Relaxed structures: Fm-3m NbC(100) on I4/mmm Pa(101)

4 cells of NbC(100) on 4 of Pa(101), with [011] along [1-1-1]; the film is strained by +0.8% and −2.4% in the plane and +0.4% along its normal. The learned potential PET-MAD placed the film on the substrate, for up to three pairs of terminations. DFT then relaxed up to 6 Å on each side of the interface, with the rest of the substrate held and the rest of the film rigid, and the same atoms of each slab alone.

The interface (24 C, 24 Nb and 20 Pa atoms), relaxed in r2SCAN+rVV10:
68
Lattice="3.1901 0 0 -0.0195 12.3602 0 0 0 38.4" pbc="T T F"
Pa 2.73 2.154 7.273
Pa 0.332 5.244 7.273
Pa 1.125 8.334 7.273
Pa 1.918 11.424 7.273
Pa 0.837 0.663 9.689
Pa 1.629 3.753 9.689
Pa 2.422 6.843 9.689
Pa 0.025 9.933 9.689
Pa 3.171 2.46 12.191
Pa 0.773 5.55 12.191
Pa 1.566 8.64 12.191
Pa 2.358 11.73 12.191
Pa 0.635 10.538 14.59
Pa 1.593 1.295 14.689
Pa 2.565 4.315 14.652
Pa 0.091 7.371 14.654
Pa 1.343 2.903 17.144
Pa 2.101 9.121 17.14
Pa 1.867 5.982 17.16
Pa 2.257 12.105 17.166
C 1.866 2.903 19.578
C 1.882 5.992 19.598
C 1.921 9.085 19.598
C 1.913 12.175 19.603
Nb 0.306 1.36 19.795
Nb 0.259 4.458 19.795
Nb 0.312 7.541 19.794
Nb 0.337 10.618 19.8
C 0.309 1.356 21.921
Nb 1.895 2.903 21.9
C 0.296 4.449 21.919
Nb 1.891 5.995 21.915
C 0.303 7.538 21.916
Nb 1.904 9.084 21.915
C 0.305 10.627 21.925
Nb 1.893 12.169 21.912
Nb 0.313 1.359 24.13
Nb 0.305 4.448 24.129
Nb 0.303 7.536 24.131
Nb 0.299 10.629 24.132
C 1.903 2.903 24.159
C 1.899 5.993 24.164
C 1.897 9.082 24.165
C 1.892 12.173 24.163
C 0.313 1.358 26.387
Nb 1.905 2.903 26.387
C 0.308 4.448 26.387
Nb 1.901 5.993 26.387
C 0.303 7.538 26.387
Nb 1.896 9.083 26.387
C 0.298 10.628 26.387
Nb 1.891 12.173 26.387
Nb 0.314 1.358 28.588
C 1.907 2.903 28.642
Nb 0.309 4.448 28.588
C 1.902 5.993 28.642
Nb 0.304 7.538 28.588
C 1.897 9.083 28.642
Nb 0.299 10.628 28.588
C 1.893 12.173 28.642
Nb 1.909 2.905 30.714
Nb 1.904 5.996 30.714
Nb 1.899 9.086 30.714
Nb 1.894 12.176 30.714
C 0.316 1.359 30.936
C 0.311 4.449 30.936
C 0.306 7.539 30.936
C 0.301 10.629 30.936

The strained slab of Fm-3m NbC(100) alone (24 C and 24 Nb atoms), relaxed in r2SCAN+rVV10:
48
Lattice="3.1901 0 0 -0.0195 12.3602 0 0 0 25.6" pbc="T T F"
C 0.916 2.544 7.167
C 0.911 5.634 7.167
C 0.906 8.724 7.167
C 0.902 11.814 7.167
Nb 2.514 0.999 7.357
Nb 2.509 4.089 7.357
Nb 2.504 7.179 7.357
Nb 2.499 10.269 7.357
C 2.514 0.999 9.427
C 2.509 4.089 9.427
C 2.504 7.179 9.427
C 2.499 10.269 9.427
Nb 0.916 2.544 9.507
Nb 0.911 5.634 9.507
Nb 0.906 8.724 9.507
Nb 0.902 11.814 9.507
Nb 2.513 0.999 11.663
C 0.916 2.544 11.722
Nb 2.508 4.089 11.663
C 0.911 5.634 11.722
Nb 2.503 7.179 11.663
C 0.906 8.724 11.722
Nb 2.498 10.269 11.663
C 0.901 11.814 11.722
C 2.513 0.999 13.934
Nb 0.916 2.544 13.934
C 2.509 4.089 13.934
Nb 0.911 5.634 13.934
C 2.504 7.179 13.934
Nb 0.906 8.724 13.934
C 2.499 10.269 13.934
Nb 0.901 11.814 13.934
Nb 2.515 0.999 16.134
Nb 2.51 4.089 16.134
Nb 2.505 7.179 16.134
Nb 2.5 10.269 16.134
C 0.918 2.544 16.189
C 0.913 5.634 16.189
C 0.908 8.724 16.189
C 0.903 11.814 16.189
Nb 0.92 2.547 18.26
Nb 0.915 5.637 18.26
Nb 0.91 8.727 18.26
Nb 0.905 11.817 18.26
C 2.517 1 18.483
C 2.512 4.09 18.483
C 2.507 7.18 18.483
C 2.502 10.27 18.483
